Relaxed surfaces of Na6C2O7 (R-3)

Miller indices refer to the conventional cell with roughly a = 6.5 Å, c = 15.0 Å. A slab's termination, or an adsorbate's site, needn't be the most stable one. Unless it was free, the lattice is the bulk crystal's, which may come from another functional.

A (0001) slab (4 C, 12 Na and 14 O atoms), relaxed in r2SCAN:
30
Lattice="6.5635 0 0 -3.2817 5.6841 0 0 0 23.2815" pbc="T T F"
C 0 0 7.545
O 5.276 0.155 7.559
O 0.778 1.037 7.559
O 3.791 4.492 7.559
Na -1.252 2.478 7.833
Na 1.762 3.361 7.833
Na -0.51 5.53 7.833
O 0 3.789 9.033
Na 0.473 2.092 10.308
Na -1.707 4.229 10.308
Na 1.234 5.048 10.308
O 2.453 0.9 10.569
O 4.558 1.674 10.569
C 3.282 1.895 10.569
O 2.835 3.11 10.569
O 0.447 2.574 12.713
C 0 3.789 12.712
O -1.276 4.01 12.713
O 0.829 4.784 12.713
Na 2.048 0.636 12.973
Na 4.989 1.455 12.973
Na 2.809 3.593 12.973
O 3.282 1.895 14.249
Na 3.792 0.154 15.448
Na 1.52 2.323 15.448
Na 4.534 3.207 15.448
C 0 0 15.737
O -0.51 1.192 15.723
O 2.504 4.647 15.723
O -1.994 5.529 15.723
